Relaxed surfaces of N22Be23Si5 (Pm)

Miller indices refer to the conventional cell with roughly a = 4.9 Å, b = 2.9 Å, c = 26.2 Å, beta = 93.6°. A slab's termination, or an adsorbate's site, needn't be the most stable one. Unless it was free, the lattice is the bulk crystal's, which may come from another functional.

A (100) slab (69 Be, 66 N and 15 Si atoms), relaxed in r2SCAN with the first 63 atoms held:
150
Lattice="2.8575 0 0 0 26.2135 0 0 0 28.4822" pbc="T T F"
Be 0 0.964 11.091
Be 1.429 11.293 11.228
N 1.429 9.642 11.375
Be 1.429 7.872 11.478
N 1.429 5.008 11.678
Be 1.429 3.168 11.751
Be 0 16.172 11.795
N 0 14.488 11.903
N 1.429 0.124 11.981
Be 0 12.858 11.991
Be 1.429 24.25 12.062
N 1.429 21.725 12.236
Be 1.429 19.902 12.402
N 1.429 16.898 12.565
Be 1.429 14.714 12.711
N 1.429 12.031 12.889
N 0 24.054 12.943
Be 0 25.769 12.86
Be 1.429 9.969 12.974
Si 0 22.289 13.017
N 1.429 7.419 13.153
N 0 19.446 13.236
Be 1.429 5.611 13.282
Be 0 17.818 13.319
Be 1.429 1.1 13.547
N 1.429 2.764 13.457
Be 0 11.481 13.782
Si 0 7.998 13.928
N 0 9.759 13.855
N 0 5.126 14.157
Si 0 3.356 14.275
Be 1.429 16.348 14.255
N 0 0.364 14.414
N 1.429 14.672 14.363
Be 1.429 13.055 14.478
Be 0 24.25 14.622
N 0 21.862 14.702
Si 0 20.09 14.817
N 0 17.064 15.049
Be 0 14.86 15.179
N 0 12.283 15.334
Be 1.429 25.915 15.26
N 1.429 24.26 15.396
Be 0 9.926 15.539
Be 1.429 22.495 15.505
N 0 7.567 15.606
N 1.429 19.593 15.696
Si 0 5.788 15.769
Be 1.429 17.924 15.824
N 0 2.91 15.924
Be 0 1.277 16.027
Be 1.429 11.606 16.163
N 1.429 9.955 16.31
Be 1.429 8.186 16.413
N 1.429 5.321 16.614
Be 1.429 3.482 16.687
Be 0 16.485 16.731
N 0 14.801 16.839
N 1.429 0.438 16.916
Be 0 13.171 16.926
Be 1.429 24.563 16.998
N 1.429 22.038 17.171
Be 1.429 20.216 17.337
N 0 14.104 7.03
Be 0 15.707 7.019
Be 0 12.592 7.308
N 1.429 21.248 7.274
Be 1.429 24.245 7.415
N 1.429 25.893 7.38
N 1.429 16.466 7.654
Be 1.429 19.68 7.656
Be 1.429 14.38 7.792
Si 0 21.894 7.919
N 0 23.641 7.902
Be 0 25.675 7.957
N 1.429 11.675 8.054
N 1.429 7.031 8.2
Be 1.429 9.973 8.2
Be 0 17.435 8.222
N 0 19.066 8.267
Be 1.429 0.872 8.604
N 1.429 2.5 8.575
Be 1.429 5.427 8.569
N 0 9.448 8.8
Si 0 7.653 8.856
Be 0 11.249 8.961
N 0 4.847 9.217
Si 0 3.023 9.328
Be 1.429 16.019 9.321
N 1.429 14.358 9.478
N 0 0.113 9.576
Be 1.429 12.793 9.646
Be 0 23.79 9.642
N 0 21.529 9.716
Si 0 19.769 9.866
N 0 16.709 10.151
Be 0 14.624 10.256
Be 1.429 25.599 10.278
N 1.429 23.92 10.434
N 0 11.989 10.456
Be 1.429 22.144 10.516
N 0 7.316 10.64
Be 0 9.426 10.612
N 1.429 19.261 10.745
Si 0 5.506 10.84
Be 1.429 17.582 10.853
N 0 2.626 11.024
N 1.429 17.282 17.468
Be 1.429 14.822 17.672
N 1.429 12.403 17.797
Be 0 26.045 17.775
Be 1.429 10.28 17.904
Si 0 22.583 17.947
N 0 24.36 17.885
N 1.429 7.749 18.129
Be 0 18.202 18.121
Be 1.429 5.973 18.219
N 0 19.806 18.168
Be 1.429 1.411 18.427
N 1.429 3.079 18.408
Be 0 11.848 18.698
N 0 10.099 18.777
Si 0 8.355 18.895
Be 1.429 16.731 19.033
N 0 5.482 19.097
Si 0 3.75 19.157
N 0 0.669 19.366
N 1.429 15.043 19.401
Be 0 24.499 19.594
Be 1.429 13.408 19.668
N 0 22.17 19.69
Si 0 20.356 19.809
Be 0 15.584 19.93
N 0 17.317 19.918
Be 1.429 26.058 20.192
N 0 12.544 20.288
Be 1.429 22.906 20.257
N 1.429 24.509 20.326
Be 0 10.402 20.498
Be 1.429 18.221 20.461
N 0 7.91 20.614
N 1.429 19.808 20.593
Be 0 1.653 20.683
Si 0 6.132 20.782
N 0 3.23 20.853
Be 1.429 11.844 21.034
Be 1.429 8.707 21.173
N 1.429 10.289 21.245
Be 1.429 3.951 21.386
N 1.429 5.571 21.521

A (100) slab (69 Be, 66 N and 15 Si atoms), relaxed in r2SCAN with the first 62 atoms held:
150
Lattice="2.8575 0 0 0 26.2135 0 0 0 28.4189" pbc="T T F"
Be 1.429 11.293 11.12
N 1.429 9.642 11.267
Be 1.429 7.872 11.37
Be 1.429 3.168 11.644
N 1.429 5.008 11.571
Be 0 16.172 11.688
N 0 14.488 11.795
N 1.429 0.124 11.873
Be 0 12.858 11.883
Be 1.429 24.25 11.955
N 1.429 21.725 12.128
Be 1.429 19.902 12.294
N 1.429 16.898 12.457
Be 1.429 14.714 12.603
N 1.429 12.031 12.782
N 0 24.054 12.835
Be 0 25.769 12.752
Be 1.429 9.969 12.867
Si 0 22.289 12.909
N 1.429 7.419 13.046
N 0 19.446 13.128
Be 1.429 5.611 13.174
Be 0 17.818 13.212
N 1.429 2.764 13.35
Be 1.429 1.1 13.44
N 0 9.759 13.747
Be 0 11.481 13.675
Si 0 7.998 13.821
N 0 5.126 14.049
Be 1.429 16.348 14.148
Si 0 3.356 14.167
N 0 0.364 14.306
N 1.429 14.672 14.256
Be 1.429 13.055 14.371
Be 0 24.25 14.514
N 0 21.862 14.595
Si 0 20.09 14.71
N 0 17.064 14.941
Be 0 14.86 15.072
N 0 12.283 15.227
Be 1.429 25.915 15.153
N 1.429 24.26 15.288
Be 0 9.926 15.432
Be 1.429 22.495 15.397
N 0 7.567 15.499
N 1.429 19.593 15.588
Si 0 5.788 15.661
Be 1.429 17.924 15.716
N 0 2.91 15.817
Be 0 1.277 15.919
Be 1.429 11.606 16.056
N 1.429 9.955 16.203
Be 1.429 8.186 16.306
N 1.429 5.321 16.506
Be 1.429 3.482 16.579
Be 0 16.485 16.623
N 0 14.801 16.731
N 1.429 0.438 16.809
Be 0 13.171 16.819
Be 1.429 24.563 16.89
N 1.429 22.038 17.064
Be 1.429 20.216 17.229
N 0 14.102 7.109
N 1.429 21.309 7.138
Be 1.429 14.975 7.308
Be 1.429 24.264 7.302
N 1.429 25.911 7.271
Be 0 12.555 7.363
Be 1.429 19.737 7.496
N 1.429 16.609 7.576
Be 0 17.489 7.719
Si 0 21.924 7.809
N 0 23.675 7.804
Be 0 25.675 7.856
N 1.429 11.657 7.996
N 1.429 7.029 8.088
Be 1.429 9.967 8.109
N 0 19.11 8.086
Be 1.429 0.883 8.491
N 1.429 2.513 8.46
Be 1.429 5.426 8.458
Si 0 7.645 8.745
N 0 9.437 8.705
Be 0 11.206 8.928
N 0 4.855 9.108
Si 0 3.03 9.213
Be 1.429 16.192 9.152
N 1.429 14.424 9.313
N 0 0.124 9.47
Be 1.429 12.831 9.51
Be 0 23.809 9.542
N 0 21.524 9.594
Si 0 19.748 9.713
Be 0 14.814 10.081
N 0 16.662 10.123
Be 1.429 25.611 10.182
N 1.429 23.924 10.329
N 0 12.01 10.361
Be 1.429 22.136 10.398
N 0 7.321 10.532
Be 0 9.383 10.518
N 1.429 19.251 10.608
Si 0 5.503 10.734
Be 1.429 17.573 10.76
N 0 2.643 10.912
Be 0 0.994 10.965
N 1.429 17.293 17.406
Be 1.429 14.827 17.56
N 1.429 12.409 17.691
Be 0 26.044 17.668
Be 1.429 10.248 17.795
Si 0 22.585 17.839
N 0 24.36 17.777
Be 0 18.23 17.927
N 1.429 7.747 18.023
N 0 19.805 18.049
Be 1.429 5.968 18.113
Be 1.429 1.409 18.32
N 1.429 3.078 18.301
Be 0 11.822 18.579
N 0 10.088 18.664
Si 0 8.345 18.795
N 0 5.48 18.991
Be 1.429 16.748 19.027
Si 0 3.747 19.052
N 0 0.667 19.259
N 1.429 15.009 19.26
Be 1.429 13.358 19.491
Be 0 24.49 19.488
N 0 22.166 19.576
Si 0 20.348 19.691
Be 0 15.451 19.833
N 0 17.218 19.985
Be 1.429 26.051 20.083
N 0 12.523 20.158
Be 1.429 22.896 20.15
N 1.429 24.503 20.218
Be 0 10.411 20.389
N 0 7.906 20.51
N 1.429 19.808 20.459
Be 0 1.649 20.575
Be 1.429 18.207 20.612
N 0 3.226 20.746
Si 0 6.127 20.679
Be 1.429 11.847 20.926
Be 1.429 8.709 21.069
N 1.429 10.289 21.133
Be 1.429 3.946 21.281
N 1.429 5.565 21.415
Be 0 17.064 21.713

A (10-1) slab (69 Be, 66 N and 15 Si atoms), relaxed in r2SCAN with the first 71 atoms held:
150
Lattice="2.8575 0 0 0 26.3662 0 0 0 29.1061" pbc="T T F"
N 1.429 9.121 11.232
N 0 16.34 11.323
Be 1.429 10.77 11.396
Si 0 19.356 11.662
Be 1.429 0.323 11.767
N 0 21.118 11.881
N 1.429 1.975 11.99
Be 1.429 17.04 12.246
Be 0 23.479 12.249
Be 1.429 4.804 12.35
Be 0 12.165 12.439
N 1.429 18.703 12.432
N 0 25.805 12.481
N 1.429 6.604 12.563
N 0 13.782 12.658
Be 1.429 21.589 12.787
Si 0 2.403 12.904
Be 1.429 9.143 12.864
Be 0 15.456 12.867
N 1.429 23.344 13.011
N 0 4.164 13.119
N 1.429 11.184 13.167
Be 1.429 24.995 13.188
Si 0 7.028 13.432
Be 1.429 13.853 13.494
N 0 8.772 13.69
N 1.429 16.025 13.759
Be 0 10.476 13.941
Be 0 0.033 14.236
Be 1.429 19.008 14.161
N 1.429 20.829 14.339
N 0 1.656 14.44
Be 1.429 23.342 14.642
Be 0 16.789 14.673
Si 0 4.513 14.826
Be 1.429 11.893 14.919
N 0 18.404 14.895
N 0 6.29 15
N 1.429 25.408 14.952
N 1.429 13.502 15.109
Si 0 21.237 15.212
Be 1.429 2.075 15.297
Be 1.429 15.169 15.317
Be 0 8.62 15.376
N 0 22.984 15.47
N 1.429 3.895 15.569
N 0 10.974 15.616
Be 0 24.685 15.709
Be 1.429 6.747 15.909
Be 0 13.535 15.946
N 1.429 8.505 16.139
N 0 15.724 16.23
Be 1.429 10.154 16.303
Si 0 18.739 16.569
Be 1.429 26.073 16.674
N 0 20.502 16.788
N 1.429 1.358 16.897
Be 1.429 16.424 17.153
Be 0 22.863 17.156
Be 1.429 4.188 17.257
Be 0 11.548 17.346
N 1.429 18.087 17.339
N 0 25.189 17.387
N 1.429 5.988 17.47
N 0 13.166 17.565
Be 1.429 20.973 17.694
Si 0 1.787 17.811
Be 1.429 8.527 17.771
Be 0 14.84 17.774
N 1.429 22.728 17.918
N 0 3.548 18.026
Be 1.429 0.895 7.118
N 1.429 2.474 7.129
Be 0 24.497 7.465
N 1.429 7.138 7.612
N 0 26.303 7.617
Be 1.429 5.508 7.664
Be 0 12.808 7.773
N 0 14.352 7.802
Be 1.429 22.338 7.857
Si 0 2.971 7.954
N 1.429 24.007 8.045
Be 0 15.933 8.11
N 0 4.765 8.156
Be 1.429 10.058 8.151
N 1.429 11.758 8.315
Si 0 7.652 8.375
Be 1.429 25.667 8.398
N 0 9.421 8.637
Be 1.429 14.451 8.602
N 1.429 16.574 8.874
Be 0 11.176 9.134
Be 0 0.68 9.447
Be 1.429 19.717 9.439
N 1.429 21.463 9.38
N 0 2.282 9.549
Be 0 17.366 9.658
Be 1.429 24.006 9.744
Si 0 5.179 9.908
N 0 19.06 9.93
N 0 6.966 10.039
Be 1.429 12.541 10.127
N 1.429 26.007 10.075
N 1.429 14.117 10.247
Si 0 21.866 10.309
Be 1.429 2.714 10.399
Be 1.429 15.78 10.424
Be 0 9.101 10.453
N 0 23.605 10.527
N 1.429 4.54 10.624
N 0 11.603 10.738
Be 0 25.298 10.873
Be 1.429 7.36 10.999
Be 0 14.187 11.068
N 1.429 10.607 18.007
Be 1.429 24.385 18.131
Si 0 6.427 18.353
Be 1.429 13.054 18.4
N 0 8.172 18.572
N 1.429 15.459 18.609
Be 0 9.919 18.837
Be 1.429 18.495 19.126
N 1.429 20.269 19.321
Be 0 25.775 19.29
N 0 1.066 19.385
Be 0 16.274 19.476
Be 1.429 22.662 19.556
Si 0 3.886 19.798
N 0 17.821 19.796
N 1.429 24.802 19.818
N 0 5.687 19.945
Be 1.429 1.667 20.016
N 1.429 12.918 20.119
Be 1.429 14.658 20.072
Be 1.429 11.28 20.163
Be 0 8.093 20.316
Si 0 20.728 20.264
N 0 22.435 20.372
Be 0 24.022 20.427
N 1.429 3.251 20.451
N 0 10.309 20.528
Be 1.429 6.333 20.656
Be 0 13.368 20.734
N 1.429 7.882 21.028
N 0 15.048 21.018
Be 1.429 9.443 21.115
Si 0 18.088 21.545
N 0 19.826 21.74
Be 1.429 15.841 21.755
N 1.429 17.341 22.163
